Relaxed surfaces of Sr3IrO6 (P21/c)

Miller indices refer to the conventional cell with roughly a = 5.8 Å, b = 6.1 Å, c = 10.1 Å, beta = 124.6°. A slab's termination, or an adsorbate's site, needn't be the most stable one. Unless it was free, the lattice is the bulk crystal's, which may come from another functional.

A (111) slab with H added as an adsorbate (1 H, 6 Ir, 36 O and 18 Sr atoms, net moment 0.8 μB), relaxed in r2SCAN with the first 33 atoms held:
61
Lattice="8.3963 0 0 -0.3768 11.7981 0 0 0 24.2658" pbc="T T F"
O 0.354 1.74 6.522
O 0.228 4.584 6.949
O 4.067 0.147 7.005
O 7.699 10.396 7.004
O 6.451 2.916 7.408
Sr 3.939 9.556 7.51
Sr 6.441 0.383 7.632
Sr 1.734 0.101 7.718
Sr 4.117 2.544 7.746
O 6.304 8.225 7.751
Ir -0.049 2.955 7.853
O 1.566 9.253 7.862
Ir 8.075 8.865 7.986
Sr 6.534 5.613 8.065
Sr 2.032 5.525 8.374
O 1.867 3.02 8.474
O 0.156 7.144 8.768
O 8.114 1.39 9.07
O 4.385 4.998 9.168
O 7.785 4.042 9.387
O 4.559 10.651 9.415
O 7.96 9.695 9.633
O 4.658 1.553 9.832
O 3.681 7.505 9.959
O 2.136 11.689 10.239
Sr 1.791 9.03 10.692
Sr 5.866 8.913 10.756
O 2.304 5.321 10.888
Sr -0.041 5.863 10.883
Ir 4.157 5.863 10.883
O 6.01 6.404 10.878
Sr -0.229 11.762 10.883
Ir 3.969 11.762 10.883
Sr 6.502 2.727 10.947
Sr 2.55 2.812 10.866
O 6.162 0.068 11.555
O 0.394 2.172 11.935
O 4.622 4.199 11.902
O 3.654 10.169 11.969
O 0.327 7.65 12.265
O 3.69 1.09 12.366
O 3.966 6.737 12.68
O 0.185 10.332 12.655
O 8.117 4.615 12.962
O 6.416 8.763 13.291
Sr 6.341 6.222 13.352
Sr 1.706 6.093 13.628
Ir 0.235 2.85 13.665
O 6.749 2.421 13.79
Sr 4.344 2.753 13.827
Ir -0.07 8.772 13.863
Sr 4.142 8.913 13.917
Sr 1.945 11.363 13.929
O 1.981 3.552 13.982
Sr 6.613 11.615 13.982
O 1.833 8.759 14.214
O 0.643 1.223 14.525
O 8.078 7.16 14.803
O 4.284 11.277 15.003
O 7.982 9.981 15.215
H 4.326 11.25 15.964

A (111) slab with H added as an adsorbate (1 H, 6 Ir, 36 O and 18 Sr atoms, net moment 1.6 μB), relaxed in r2SCAN with the first 33 atoms held:
61
Lattice="8.3963 0 0 -0.3768 11.7981 0 0 0 24.2658" pbc="T T F"
O 0.354 1.74 6.522
O 0.228 4.584 6.949
O 4.067 0.147 7.005
O 7.699 10.396 7.004
O 6.451 2.916 7.408
Sr 3.939 9.556 7.51
Sr 6.441 0.383 7.632
Sr 1.734 0.101 7.718
Sr 4.117 2.544 7.746
O 6.304 8.225 7.751
Ir -0.049 2.955 7.853
O 1.566 9.253 7.862
Ir 8.075 8.865 7.986
Sr 6.534 5.613 8.065
Sr 2.032 5.525 8.374
O 1.867 3.02 8.474
O 0.156 7.144 8.768
O 8.114 1.39 9.07
O 4.385 4.998 9.168
O 7.785 4.042 9.387
O 4.559 10.651 9.415
O 7.96 9.695 9.633
O 4.658 1.553 9.832
O 3.681 7.505 9.959
O 2.136 11.689 10.239
Sr 1.791 9.03 10.692
Sr 5.866 8.913 10.756
O 2.304 5.321 10.888
Sr -0.041 5.863 10.883
Ir 4.157 5.863 10.883
O 6.01 6.404 10.878
Sr -0.229 11.762 10.883
Ir 3.969 11.762 10.883
Sr 2.611 2.824 10.87
Sr 6.468 2.773 10.914
O 6.156 0.13 11.595
O 0.395 2.248 11.938
O 4.622 4.232 11.866
O 3.661 10.159 11.931
O 0.391 7.624 12.222
O 3.641 1.103 12.307
O 3.952 6.754 12.654
O 0.164 10.245 12.663
O 8.093 4.626 12.909
O 6.411 8.705 13.303
Sr 6.257 6.123 13.385
Sr 1.739 6.08 13.626
Ir 0.217 2.831 13.661
Ir -0.037 8.666 13.787
Sr 1.971 11.274 13.923
Sr 4.188 9.072 13.993
Sr 6.65 11.489 14.08
Sr 4.457 2.061 14.242
O 6.87 2.568 14.179
O 1.871 8.695 14.238
O 0.651 1.068 14.303
O 1.734 3.55 14.328
O 4.302 11.572 14.736
O 8.068 7.128 14.804
O 8.018 9.934 15.369
H -0.045 9.482 16.147

A (111) slab (6 Ir, 36 O and 18 Sr atoms), relaxed in r2SCAN with the first 33 atoms held:
60
Lattice="8.3963 0 0 -0.3768 11.7981 0 0 0 24.2658" pbc="T T F"
O 0.354 1.74 6.522
O 0.228 4.584 6.949
O 4.067 0.147 7.005
O 7.699 10.396 7.004
O 6.451 2.916 7.408
Sr 3.939 9.556 7.51
Sr 6.441 0.383 7.632
Sr 1.734 0.101 7.718
Sr 4.117 2.544 7.746
O 6.304 8.225 7.751
Ir -0.049 2.955 7.853
O 1.566 9.253 7.862
Ir 8.075 8.865 7.986
Sr 6.534 5.613 8.065
Sr 2.032 5.525 8.374
O 1.867 3.02 8.474
O 0.156 7.144 8.768
O 8.114 1.39 9.07
O 4.385 4.998 9.168
O 7.785 4.042 9.387
O 4.559 10.651 9.415
O 7.96 9.695 9.633
O 4.658 1.553 9.832
O 3.681 7.505 9.959
O 2.136 11.689 10.239
Sr 1.791 9.03 10.692
Sr 5.866 8.913 10.756
O 2.304 5.321 10.888
Sr -0.041 5.863 10.883
Ir 4.157 5.863 10.883
O 6.01 6.404 10.878
Sr -0.229 11.762 10.883
Ir 3.969 11.762 10.883
Sr 2.618 2.834 10.91
Sr 6.467 2.719 10.971
O 6.162 0.088 11.561
O 4.635 4.248 11.842
O 0.415 2.195 11.91
O 3.683 10.149 11.91
O 3.636 1.075 12.299
O 0.347 7.629 12.252
O 3.981 6.771 12.647
O 0.232 10.298 12.619
O 8.151 4.618 13.018
O 6.44 8.77 13.306
Sr 6.306 6.227 13.382
Ir 0.268 2.856 13.629
Sr 1.782 6.115 13.628
O 6.782 2.425 13.751
Ir -0.031 8.76 13.842
O 2.028 3.502 13.92
Sr 4.199 9.149 14.005
Sr 6.584 11.596 14.044
Sr 1.898 11.317 14.074
Sr 4.398 2.18 14.162
O 1.879 8.724 14.187
O 0.646 1.292 14.56
O 4.253 11.583 14.718
O 8.101 7.157 14.788
O -0.316 9.997 15.188

A (111) slab (6 Ir, 36 O and 18 Sr atoms), relaxed in HSE06+D4 with the first 33 atoms held:
60
Lattice="8.3963 0 0 -0.3768 11.7981 0 0 0 24.2658" pbc="T T F"
O 0.354 1.74 6.522
O 0.228 4.584 6.949
O 4.067 0.147 7.005
O 7.699 10.396 7.004
O 6.451 2.916 7.408
Sr 3.939 9.556 7.51
Sr 6.441 0.383 7.632
Sr 1.734 0.101 7.718
Sr 4.117 2.544 7.746
O 6.304 8.225 7.751
Ir -0.049 2.955 7.853
O 1.566 9.253 7.862
Ir 8.075 8.865 7.986
Sr 6.534 5.613 8.065
Sr 2.032 5.525 8.374
O 1.867 3.02 8.474
O 0.156 7.144 8.768
O 8.114 1.39 9.07
O 4.385 4.998 9.168
O 7.785 4.042 9.387
O 4.559 10.651 9.415
O 7.96 9.695 9.633
O 4.658 1.553 9.832
O 3.681 7.505 9.959
O 2.136 11.689 10.239
Sr 1.791 9.03 10.692
Sr 5.866 8.913 10.756
O 2.304 5.321 10.888
Sr -0.041 5.863 10.883
Ir 4.157 5.863 10.883
O 6.01 6.404 10.878
Sr -0.229 11.762 10.883
Ir 3.969 11.762 10.883
Sr 6.471 2.715 10.923
Sr 2.618 2.834 10.88
O 6.142 0.091 11.549
O 4.634 4.26 11.796
O 0.417 2.218 11.873
O 3.675 10.165 11.896
O 0.355 7.639 12.228
O 3.63 1.078 12.271
O 3.988 6.749 12.634
O 0.219 10.305 12.597
O 8.147 4.619 13.018
O 6.445 8.77 13.277
Sr 6.317 6.25 13.359
Ir 0.266 2.862 13.585
Sr 1.783 6.131 13.594
O 6.796 2.426 13.71
Ir -0.026 8.768 13.807
O 2.001 3.505 13.89
Sr 4.203 9.16 13.978
Sr 1.92 11.326 13.987
Sr 6.598 11.584 14.012
Sr 4.435 2.145 14.122
O 1.881 8.75 14.128
O 0.647 1.289 14.467
O 8.118 7.183 14.747
O 4.27 11.585 14.682
O -0.319 9.979 15.147

A (111) slab with H added as an adsorbate (1 H, 6 Ir, 36 O and 18 Sr atoms, net moment 1 μB), relaxed in HSE06+D4 with the first 33 atoms held:
61
Lattice="8.3963 0 0 -0.3768 11.7981 0 0 0 24.2658" pbc="T T F"
O 0.354 1.74 6.522
O 0.228 4.584 6.949
O 4.067 0.147 7.005
O 7.699 10.396 7.004
O 6.451 2.916 7.408
Sr 3.939 9.556 7.51
Sr 6.441 0.383 7.632
Sr 1.734 0.101 7.718
Sr 4.117 2.544 7.746
O 6.304 8.225 7.751
Ir -0.049 2.955 7.853
O 1.566 9.253 7.862
Ir 8.075 8.865 7.986
Sr 6.534 5.613 8.065
Sr 2.032 5.525 8.374
O 1.867 3.02 8.474
O 0.156 7.144 8.768
O 8.114 1.39 9.07
O 4.385 4.998 9.168
O 7.785 4.042 9.387
O 4.559 10.651 9.415
O 7.96 9.695 9.633
O 4.658 1.553 9.832
O 3.681 7.505 9.959
O 2.136 11.689 10.239
Sr 1.791 9.03 10.692
Sr 5.866 8.913 10.756
O 2.304 5.321 10.888
Sr -0.041 5.863 10.883
Ir 4.157 5.863 10.883
O 6.01 6.404 10.878
Sr -0.229 11.762 10.883
Ir 3.969 11.762 10.883
Sr 6.531 2.737 10.948
Sr 2.486 2.795 10.866
O 6.134 0.058 11.538
O 4.605 4.227 11.845
O 0.373 2.162 11.913
O 3.655 10.173 11.927
O 0.381 7.655 12.218
O 3.69 1.08 12.33
O 3.961 6.707 12.64
O 0.164 10.302 12.61
O 8.094 4.637 12.873
O 6.414 8.69 13.22
Sr 6.354 6.183 13.364
Sr 1.665 6.046 13.604
Ir 0.212 2.848 13.653
O 6.733 2.453 13.791
Sr 4.326 2.735 13.788
Ir -0.071 8.75 13.803
O 1.965 3.523 13.923
Sr 4.139 8.927 13.873
Sr 1.905 11.37 13.892
Sr 6.645 11.656 13.979
O 1.823 8.779 14.163
O 0.628 1.155 14.445
O 8.097 7.149 14.74
O 4.276 11.282 14.945
O 7.92 9.911 15.149
H 4.301 11.272 15.904

A (111) slab (6 Ir, 36 O and 18 Sr atoms), relaxed in RPBE with the first 38 atoms held:
60
Lattice="8.5471 0 0 -0.3892 12.0088 0 0 0 24.4308" pbc="T T F"
O 0.396 1.815 6.498
O 4.223 0.195 6.95
O 0.263 4.686 6.968
O 7.915 10.593 6.972
Sr 6.722 0.492 7.286
O 6.599 3.014 7.347
Sr 4.043 9.821 7.526
Sr 1.814 0.128 7.707
O 6.492 8.374 7.664
Sr 4.239 2.595 7.822
Ir -0.03 3.034 7.873
O 1.627 9.453 7.906
Ir -0.293 9.045 8.003
Sr 6.674 5.728 8.059
Sr 2.092 5.661 8.412
O 1.903 3.089 8.506
O 0.17 7.292 8.82
O 8.242 1.406 9.041
O 4.441 5.108 9.217
O 7.902 4.124 9.428
O 4.627 10.854 9.476
O 8.087 9.87 9.688
O 4.713 1.592 9.898
O 3.736 7.657 10.031
O 2.153 11.897 10.309
Sr 5.957 9.075 10.84
Sr 1.81 9.202 10.781
O 2.326 5.436 10.96
Sr -0.065 5.982 10.965
Ir 4.208 5.982 10.965
O 6.091 6.528 10.971
Sr -0.26 11.987 10.965
Ir 4.014 11.987 10.965
Sr 6.607 2.762 11.15
Sr 2.46 2.889 11.091
O 6.264 0.068 11.622
O 4.681 4.308 11.9
O 3.704 10.372 12.033
O 0.333 2.151 12.158
O 3.702 1.133 12.398
O 0.342 7.78 12.384
O 3.999 6.869 12.797
O 0.181 10.514 12.797
O 8.235 4.663 13.117
O 6.501 8.914 13.438
Sr 6.342 6.313 13.507
Sr 1.747 6.237 13.808
Ir 0.178 2.904 13.88
O 6.81 2.471 13.991
Ir -0.105 8.914 13.991
Sr 4.187 9.309 14.093
O 1.938 3.582 14.212
Sr 6.61 11.799 14.225
Sr 4.392 2.136 14.358
O 1.828 8.889 14.417
Sr 1.762 11.47 14.451
O 0.547 1.334 14.862
O 8.168 7.284 14.936
O 4.217 11.767 14.935
O 8.114 10.151 15.374

A (111) slab with C added as an adsorbate (1 C, 6 Ir, 36 O and 18 Sr atoms), relaxed in RPBE with the first 38 atoms held:
61
Lattice="8.5471 0 0 -0.3892 12.0088 0 0 0 24.4308" pbc="T T F"
O 0.396 1.815 6.498
O 4.223 0.195 6.95
O 0.263 4.686 6.968
O 7.915 10.593 6.972
Sr 6.722 0.492 7.286
O 6.599 3.014 7.347
Sr 4.043 9.821 7.526
Sr 1.814 0.128 7.707
O 6.492 8.374 7.664
Sr 4.239 2.595 7.822
Ir -0.03 3.034 7.873
O 1.627 9.453 7.906
Ir -0.293 9.045 8.003
Sr 6.674 5.728 8.059
Sr 2.092 5.661 8.412
O 1.903 3.089 8.506
O 0.17 7.292 8.82
O 8.242 1.406 9.041
O 4.441 5.108 9.217
O 7.902 4.124 9.428
O 4.627 10.854 9.476
O 8.087 9.87 9.688
O 4.713 1.592 9.898
O 3.736 7.657 10.031
O 2.153 11.897 10.309
Sr 5.957 9.075 10.84
Sr 1.81 9.202 10.781
O 2.326 5.436 10.96
Sr -0.065 5.982 10.965
Ir 4.208 5.982 10.965
O 6.091 6.528 10.971
Sr -0.26 11.987 10.965
Ir 4.014 11.987 10.965
Sr 6.607 2.762 11.15
Sr 2.46 2.889 11.091
O 6.264 0.068 11.622
O 4.681 4.308 11.9
O 3.704 10.372 12.033
O 0.372 1.94 12.303
O 3.74 1.167 12.371
O 0.757 7.799 12.483
O 4.077 6.809 12.771
O 0.047 10.505 12.911
O 8.364 4.629 12.973
Sr 6.123 5.562 13.538
Sr 1.93 5.914 13.628
Ir 8.111 8.801 13.831
O 6.633 2.786 13.909
Ir 0.128 2.941 13.929
Sr 2.113 0.086 13.994
O 2.099 3.353 13.996
Sr 6.852 0.088 14.14
O 6.443 9.649 14.331
Sr 4.34 2.369 14.365
Sr 4.088 9.619 14.426
O 7.566 7.191 14.579
O 4.493 0.026 14.891
C 1.277 8.87 14.979
O 0.273 1.478 15.092
O 1.973 7.837 15.228
O 1.602 10.03 15.388

A (111) slab with CO added as an adsorbate (1 C, 6 Ir, 37 O and 18 Sr atoms), relaxed in r2SCAN with the first 18 atoms held:
62
Lattice="8.3963 0 0 -0.3768 11.7981 0 0 0 24.2658" pbc="T T F"
O 0.357 1.74 6.523
O 0.227 4.583 6.949
O 4.067 0.144 7.007
O 7.7 10.394 7.004
O 6.452 2.911 7.409
Sr 3.939 9.552 7.511
Sr 6.438 0.378 7.642
Sr 1.734 0.098 7.718
Sr 4.117 2.543 7.745
O 6.305 8.223 7.747
Ir -0.048 2.955 7.854
O 1.565 9.251 7.866
Ir 8.074 8.864 7.987
Sr 6.534 5.613 8.066
Sr 2.032 5.525 8.375
O 1.869 3.022 8.474
O 0.154 7.142 8.772
O 8.118 1.391 9.072
O 4.323 4.803 9.185
O 7.861 4.083 9.403
O 4.849 10.668 9.438
O 7.935 9.622 9.676
O 4.551 1.553 9.831
O 3.711 7.398 9.829
O 2.217 11.374 10.048
Sr -0.044 5.799 10.846
O 6.042 6.324 10.791
Sr 5.778 8.828 10.809
Sr 1.824 8.924 10.802
Ir 3.963 11.694 10.838
Sr 6.439 2.724 10.881
Sr 2.613 2.897 10.893
Ir 4.176 5.843 10.875
Sr -0.187 11.772 10.868
O 2.285 5.388 10.955
O 6.099 0.224 11.626
O 0.381 2.242 11.831
O 4.623 4.249 11.907
O 3.775 10.056 11.855
O 3.405 0.926 12.206
O 0.248 7.573 12.28
O 4.035 6.852 12.568
O 0.23 10.283 12.602
O 8.154 4.633 13.027
Sr 6.358 6.237 13.376
O 6.434 8.79 13.371
Ir 0.254 2.85 13.57
Sr 1.793 6.092 13.588
O 6.778 2.434 13.705
O 2.04 3.471 13.798
Ir -0.035 8.752 13.848
Sr 4.37 2.2 13.964
Sr 4.195 9.144 14.024
Sr 6.592 11.601 14.026
O 1.89 8.696 14.109
Sr 1.85 11.307 14.115
O 0.623 1.289 14.508
O 4.245 11.549 14.702
O 8.12 7.172 14.828
O -0.253 10.025 15.179
C 4.382 1.164 16.577
O 4.442 0.526 17.516

A (111) slab with CO added as an adsorbate (1 C, 6 Ir, 37 O and 18 Sr atoms), relaxed in r2SCAN with the first 18 atoms held:
62
Lattice="8.3963 0 0 -0.3768 11.7981 0 0 0 24.2658" pbc="T T F"
O 0.357 1.74 6.523
O 0.227 4.583 6.949
O 4.067 0.144 7.007
O 7.7 10.394 7.004
O 6.452 2.911 7.409
Sr 3.939 9.552 7.511
Sr 6.438 0.378 7.642
Sr 1.734 0.098 7.718
Sr 4.117 2.543 7.745
O 6.305 8.223 7.747
Ir -0.048 2.955 7.854
O 1.565 9.251 7.866
Ir 8.074 8.864 7.987
Sr 6.534 5.613 8.066
Sr 2.032 5.525 8.375
O 1.869 3.022 8.474
O 0.154 7.142 8.772
O 8.118 1.391 9.072
O 4.324 4.793 9.175
O 7.867 4.086 9.404
O 4.863 10.675 9.434
O 7.937 9.625 9.676
O 4.547 1.555 9.831
O 3.711 7.392 9.791
O 2.224 11.36 10.03
O 6.043 6.323 10.769
Sr 5.771 8.819 10.788
Sr 1.838 8.918 10.776
Ir 3.962 11.692 10.831
Sr 6.441 2.725 10.87
Sr 2.612 2.902 10.889
O 2.286 5.389 10.945
Sr -0.047 5.799 10.855
Ir 4.178 5.845 10.855
Sr -0.173 11.775 10.877
O 6.087 0.243 11.639
O 0.378 2.249 11.838
O 3.782 10.05 11.841
O 4.627 4.259 11.896
O 3.376 0.915 12.189
O 0.293 7.577 12.28
O 4.031 6.873 12.53
O 0.267 10.281 12.605
O 8.166 4.636 13.042
O 6.462 8.794 13.333
Sr 6.328 6.225 13.386
Ir 0.261 2.85 13.581
Sr 1.816 6.086 13.583
O 6.783 2.441 13.725
O 2.052 3.459 13.812
Ir -0.02 8.754 13.832
Sr 4.385 2.118 13.94
Sr 4.214 9.142 14.022
Sr 6.586 11.6 14.036
O 1.895 8.691 14.143
Sr 1.861 11.297 14.151
O 0.628 1.287 14.518
O 4.243 11.566 14.661
O 8.116 7.163 14.824
O -0.276 10.005 15.179
C 6.086 7.361 16.084
O 6.406 7.769 17.088

A (111) slab with CO added as an adsorbate (1 C, 6 Ir, 37 O and 18 Sr atoms), relaxed in r2SCAN with the first 18 atoms held:
62
Lattice="8.3963 0 0 -0.3768 11.7981 0 0 0 24.2658" pbc="T T F"
O 0.357 1.74 6.523
O 0.227 4.583 6.949
O 4.067 0.144 7.007
O 7.7 10.394 7.004
O 6.452 2.911 7.409
Sr 3.939 9.552 7.511
Sr 6.438 0.378 7.642
Sr 1.734 0.098 7.718
Sr 4.117 2.543 7.745
O 6.305 8.223 7.747
Ir -0.048 2.955 7.854
O 1.565 9.251 7.866
Ir 8.074 8.864 7.987
Sr 6.534 5.613 8.066
Sr 2.032 5.525 8.375
O 1.869 3.022 8.474
O 0.154 7.142 8.772
O 8.118 1.391 9.072
O 4.33 4.861 9.098
O 7.872 4.048 9.414
O 4.822 10.643 9.401
O 3.705 7.428 9.749
O 7.933 9.619 9.671
O 4.62 1.544 9.831
O 2.214 11.419 10.049
O 6.049 6.368 10.722
Sr 1.86 8.932 10.697
Sr -0.053 5.825 10.818
Ir 4.182 5.867 10.791
Sr 5.766 8.857 10.808
Ir 3.987 11.696 10.813
O 2.291 5.398 10.894
Sr -0.169 11.779 10.879
Sr 2.503 2.867 11.027
Sr 6.531 2.663 11.06
O 6.139 0.096 11.577
O 4.666 4.322 11.839
O 3.737 10.054 11.843
O 0.391 2.042 12.063
O 3.514 0.934 12.203
O 0.358 7.611 12.248
O 4.023 6.884 12.487
O 0.212 10.183 12.582
O 8.152 4.595 12.904
Sr 6.261 6.103 13.301
O 6.445 8.631 13.346
Sr 1.877 5.963 13.475
O 2.172 3.461 13.646
O 6.651 2.409 13.709
Ir 0.232 2.913 13.797
Ir -0.029 8.677 13.832
Sr 4.206 9.156 14.007
Sr 1.874 11.337 13.986
Sr 6.552 11.716 13.982
Sr 4.312 2.182 14.052
O 1.87 8.695 14.191
O 0.643 1.285 14.652
O 8.149 7.084 14.726
O 4.217 11.535 14.656
O 8.069 9.952 15.092
C -0.08 3.674 15.514
O 7.999 4.054 16.547

A (111) slab with O added as an adsorbate (6 Ir, 37 O and 18 Sr atoms), relaxed in RPBE with the first 38 atoms held:
61
Lattice="8.5471 0 0 -0.3892 12.0088 0 0 0 24.4308" pbc="T T F"
O 0.396 1.815 6.498
O 4.223 0.195 6.95
O 0.263 4.686 6.968
O 7.915 10.593 6.972
Sr 6.722 0.492 7.286
O 6.599 3.014 7.347
Sr 4.043 9.821 7.526
Sr 1.814 0.128 7.707
O 6.492 8.374 7.664
Sr 4.239 2.595 7.822
Ir -0.03 3.034 7.873
O 1.627 9.453 7.906
Ir -0.293 9.045 8.003
Sr 6.674 5.728 8.059
Sr 2.092 5.661 8.412
O 1.903 3.089 8.506
O 0.17 7.292 8.82
O 8.242 1.406 9.041
O 4.441 5.108 9.217
O 7.902 4.124 9.428
O 4.627 10.854 9.476
O 8.087 9.87 9.688
O 4.713 1.592 9.898
O 3.736 7.657 10.031
O 2.153 11.897 10.309
Sr 5.957 9.075 10.84
Sr 1.81 9.202 10.781
O 2.326 5.436 10.96
Sr -0.065 5.982 10.965
Ir 4.208 5.982 10.965
O 6.091 6.528 10.971
Sr -0.26 11.987 10.965
Ir 4.014 11.987 10.965
Sr 6.607 2.762 11.15
Sr 2.46 2.889 11.091
O 6.264 0.068 11.622
O 4.681 4.308 11.9
O 3.704 10.372 12.033
O 0.321 2.117 12.212
O 3.717 1.087 12.399
O 0.425 7.787 12.387
O 0.181 10.429 12.715
O 3.995 6.834 12.805
O 8.231 4.605 12.881
O 6.517 8.802 13.401
Sr 6.335 6.149 13.517
Sr 1.738 6.016 13.788
O 6.741 2.448 13.921
O 2.07 3.469 13.9
Ir 0.145 2.957 13.985
Ir -0.09 8.88 13.967
Sr 4.205 9.247 14.099
Sr 1.841 11.542 14.211
Sr 6.561 11.911 14.166
Sr 4.359 2.274 14.309
O 1.819 8.949 14.43
O 0.548 1.327 14.784
O 8.21 7.273 14.879
O 4.211 11.765 14.868
O 8.066 10.144 15.259
O -0.116 4.014 15.412

A (111) slab with O added as an adsorbate (6 Ir, 37 O and 18 Sr atoms, net moment 2 μB), relaxed in RPBE with the first 38 atoms held:
61
Lattice="8.5471 0 0 -0.3892 12.0088 0 0 0 24.4308" pbc="T T F"
O 0.396 1.815 6.498
O 4.223 0.195 6.95
O 0.263 4.686 6.968
O 7.915 10.593 6.972
Sr 6.722 0.492 7.286
O 6.599 3.014 7.347
Sr 4.043 9.821 7.526
Sr 1.814 0.128 7.707
O 6.492 8.374 7.664
Sr 4.239 2.595 7.822
Ir -0.03 3.034 7.873
O 1.627 9.453 7.906
Ir -0.293 9.045 8.003
Sr 6.674 5.728 8.059
Sr 2.092 5.661 8.412
O 1.903 3.089 8.506
O 0.17 7.292 8.82
O 8.242 1.406 9.041
O 4.441 5.108 9.217
O 7.902 4.124 9.428
O 4.627 10.854 9.476
O 8.087 9.87 9.688
O 4.713 1.592 9.898
O 3.736 7.657 10.031
O 2.153 11.897 10.309
Sr 5.957 9.075 10.84
Sr 1.81 9.202 10.781
O 2.326 5.436 10.96
Sr -0.065 5.982 10.965
Ir 4.208 5.982 10.965
O 6.091 6.528 10.971
Sr -0.26 11.987 10.965
Ir 4.014 11.987 10.965
Sr 6.607 2.762 11.15
Sr 2.46 2.889 11.091
O 6.264 0.068 11.622
O 4.681 4.308 11.9
O 3.704 10.372 12.033
O 0.367 2 12.325
O 3.808 1.143 12.446
O 0.344 7.77 12.433
O 3.979 6.941 12.61
O 0.378 10.38 12.577
O 8.192 4.798 13.352
O 6.552 8.991 13.417
Sr 6.333 6.431 13.649
O 6.683 2.557 13.742
O 2.01 3.637 13.672
Ir 0.103 3.057 13.835
Sr 1.917 6.218 13.981
Ir -0.041 9.02 13.952
Sr 2.207 11.558 13.985
Sr 4.36 3.361 14.146
Sr 6.209 11.976 14.13
O 1.859 8.94 14.399
Sr 4.269 8.975 14.509
O 4.287 5.839 14.809
O 8.214 7.519 14.998
O 8.198 10.453 15.061
O 4.249 11.214 15.051
O 0.274 2.362 15.438

A (111) slab with O added as an adsorbate (6 Ir, 37 O and 18 Sr atoms), relaxed in RPBE with the first 38 atoms held:
61
Lattice="8.5471 0 0 -0.3892 12.0088 0 0 0 24.4308" pbc="T T F"
O 0.396 1.815 6.498
O 4.223 0.195 6.95
O 0.263 4.686 6.968
O 7.915 10.593 6.972
Sr 6.722 0.492 7.286
O 6.599 3.014 7.347
Sr 4.043 9.821 7.526
Sr 1.814 0.128 7.707
O 6.492 8.374 7.664
Sr 4.239 2.595 7.822
Ir -0.03 3.034 7.873
O 1.627 9.453 7.906
Ir -0.293 9.045 8.003
Sr 6.674 5.728 8.059
Sr 2.092 5.661 8.412
O 1.903 3.089 8.506
O 0.17 7.292 8.82
O 8.242 1.406 9.041
O 4.441 5.108 9.217
O 7.902 4.124 9.428
O 4.627 10.854 9.476
O 8.087 9.87 9.688
O 4.713 1.592 9.898
O 3.736 7.657 10.031
O 2.153 11.897 10.309
Sr 5.957 9.075 10.84
Sr 1.81 9.202 10.781
O 2.326 5.436 10.96
Sr -0.065 5.982 10.965
Ir 4.208 5.982 10.965
O 6.091 6.528 10.971
Sr -0.26 11.987 10.965
Ir 4.014 11.987 10.965
Sr 6.607 2.762 11.15
Sr 2.46 2.889 11.091
O 6.264 0.068 11.622
O 4.681 4.308 11.9
O 3.704 10.372 12.033
O 0.343 2.203 12.119
O 3.727 1.134 12.437
O 0.326 7.788 12.378
O 4.003 6.842 12.815
O 0.265 10.525 12.757
O 8.249 4.733 13.115
O 6.516 8.948 13.375
Sr 6.415 6.382 13.504
Ir 0.174 2.952 13.842
Sr 1.683 6.279 13.849
O 6.811 2.567 13.904
Ir -0.102 8.986 13.967
Sr 4.162 9.094 14.018
Sr 4.336 2.663 14.137
O 1.945 3.641 14.164
Sr 6.469 11.928 14.318
O 1.81 8.913 14.403
Sr 1.878 11.576 14.416
O 0.513 1.381 14.817
O 8.153 7.367 14.946
O 4.247 11.156 15.189
O 4.551 0.617 15.349
O 8.097 10.246 15.307

A (111) slab with CO added as an adsorbate (1 C, 6 Ir, 37 O and 18 Sr atoms), relaxed in RPBE with the first 38 atoms held:
62
Lattice="8.5471 0 0 -0.3892 12.0088 0 0 0 24.4308" pbc="T T F"
O 0.396 1.815 6.498
O 4.223 0.195 6.95
O 0.263 4.686 6.968
O 7.915 10.593 6.972
Sr 6.722 0.492 7.286
O 6.599 3.014 7.347
Sr 4.043 9.821 7.526
Sr 1.814 0.128 7.707
O 6.492 8.374 7.664
Sr 4.239 2.595 7.822
Ir -0.03 3.034 7.873
O 1.627 9.453 7.906
Ir -0.293 9.045 8.003
Sr 6.674 5.728 8.059
Sr 2.092 5.661 8.412
O 1.903 3.089 8.506
O 0.17 7.292 8.82
O 8.242 1.406 9.041
O 4.441 5.108 9.217
O 7.902 4.124 9.428
O 4.627 10.854 9.476
O 8.087 9.87 9.688
O 4.713 1.592 9.898
O 3.736 7.657 10.031
O 2.153 11.897 10.309
Sr 5.957 9.075 10.84
Sr 1.81 9.202 10.781
O 2.326 5.436 10.96
Sr -0.065 5.982 10.965
Ir 4.208 5.982 10.965
O 6.091 6.528 10.971
Sr -0.26 11.987 10.965
Ir 4.014 11.987 10.965
Sr 6.607 2.762 11.15
Sr 2.46 2.889 11.091
O 6.264 0.068 11.622
O 4.681 4.308 11.9
O 3.704 10.372 12.033
O 0.341 2.102 12.191
O 3.729 1.074 12.401
O 0.424 7.792 12.379
O 0.175 10.414 12.712
O 4.006 6.861 12.784
O 8.252 4.715 13.035
O 6.519 8.784 13.403
Sr 6.322 6.24 13.499
Sr 1.826 6.056 13.708
O 6.7 2.501 13.877
O 2.132 3.54 13.881
Ir 0.161 2.991 13.978
Ir -0.079 8.885 13.97
Sr 4.23 9.339 14.137
Sr 6.982 0.007 14.157
Sr 1.837 11.6 14.164
Sr 4.336 2.361 14.267
O 1.828 8.974 14.423
O 0.562 1.292 14.806
O 8.247 7.275 14.887
O 4.217 11.79 14.855
O 8.044 10.136 15.252
C -0.109 3.703 15.708
O 8.203 4.055 16.792
